Relaxed surfaces of SiO8TeCr (C2221)

Miller indices refer to the conventional cell with roughly a = 7.0 Å, b = 18.7 Å, c = 5.0 Å. A slab's termination, or an adsorbate's site, needn't be the most stable one. Unless it was free, the lattice is the bulk crystal's, which may come from another functional.

A (010) slab (4 Cr, 32 O, 4 Si and 4 Te atoms), relaxed in r2SCAN+rVV10:
44
Lattice="4.8798 0 0 0 7.1335 0 0 0 32.9098" pbc="T T F"
O 0.663 1.145 7.133
O 1.777 5.989 7.133
Cr 1.22 0 8.029
O 2.481 0.692 9.04
O 4.839 6.442 9.04
Te 3.66 0 10.363
O 4.539 1.69 10.388
O 2.781 5.444 10.388
O 1.22 3.567 11.227
O 2.44 0.723 11.679
Si 0 2.635 11.681
Si 2.44 4.499 11.681
O 0 6.411 11.679
O 3.66 3.567 12.134
Te 1.22 0 12.995
O 0.343 1.691 12.975
O 2.097 5.442 12.975
O 2.405 0.689 14.314
O 0.035 6.444 14.314
Cr 3.66 0 15.327
O 4.226 1.141 16.225
O 3.094 5.993 16.225
O 1.786 2.426 16.685
O 0.654 4.707 16.685
Cr 1.22 3.567 17.582
O 4.845 2.878 18.596
O 2.475 4.256 18.596
O 2.783 1.876 19.935
Te 3.66 3.567 19.915
O 4.537 5.258 19.935
O 1.22 0 20.776
Si 2.44 0.932 21.228
O 0 2.844 21.231
O 2.44 4.289 21.231
Si 0 6.202 21.228
O 3.66 0 21.682
O 2.099 1.877 22.521
Te 1.22 3.567 22.547
O 0.341 5.257 22.521
O 0.041 2.875 23.87
O 2.399 4.258 23.87
Cr 3.66 3.567 24.881
O 3.103 2.422 25.776
O 4.217 4.711 25.776

A (010) slab (6 Cr, 48 O, 6 Si and 6 Te atoms), relaxed in r2SCAN+rVV10 with the first 26 atoms held:
66
Lattice="4.8798 0 0 0 7.1335 0 0 0 42.4486" pbc="T T F"
O 4.226 1.141 16.231
O 3.094 5.993 16.231
O 1.786 2.426 16.679
O 0.654 4.707 16.679
Cr 1.22 3.567 17.577
O 4.845 2.877 18.59
O 2.475 4.256 18.59
O 2.783 1.876 19.931
Te 3.66 3.567 19.909
O 4.537 5.258 19.931
O 1.22 0 20.77
Si 2.44 0.931 21.224
O 0 2.844 21.224
O 2.44 4.29 21.224
Si 0 6.202 21.224
O 3.66 0 21.679
O 2.097 1.876 22.518
Te 1.22 3.567 22.54
O 0.343 5.258 22.518
O 0.035 2.877 23.859
O 2.405 4.256 23.859
Cr 3.66 3.567 24.872
O 3.094 2.426 25.77
O 4.226 4.707 25.77
O 0.654 1.141 26.218
O 1.786 5.993 26.218
O 0.663 1.145 7.14
O 1.777 5.989 7.14
Cr 1.22 0 8.036
O 2.481 0.691 9.046
O 4.839 6.442 9.046
Te 3.66 0 10.369
O 4.539 1.69 10.393
O 2.781 5.443 10.393
O 1.22 3.567 11.233
O 2.439 0.723 11.683
Si 0 2.635 11.686
Si 2.44 4.498 11.686
O 0.001 6.411 11.683
O 3.66 3.567 12.139
Te 1.22 0 13
O 0.343 1.691 12.98
O 2.097 5.443 12.98
O 2.405 0.689 14.318
O 0.034 6.444 14.318
Cr 3.66 0 15.333
Cr 1.22 0 27.116
O 2.474 0.689 28.131
O 4.845 6.444 28.131
Te 3.66 0 29.449
O 4.537 1.691 29.469
O 2.783 5.443 29.469
O 1.22 3.567 30.309
O 2.441 0.723 30.765
Si 0 2.635 30.762
Si 2.44 4.498 30.762
O 4.879 6.411 30.765
O 3.66 3.567 31.216
Te 1.22 0 32.08
O 0.341 1.69 32.056
O 2.099 5.443 32.056
O 2.399 0.691 33.403
O 0.041 6.442 33.403
Cr 3.66 0 34.413
O 4.217 1.145 35.309
O 3.103 5.989 35.309
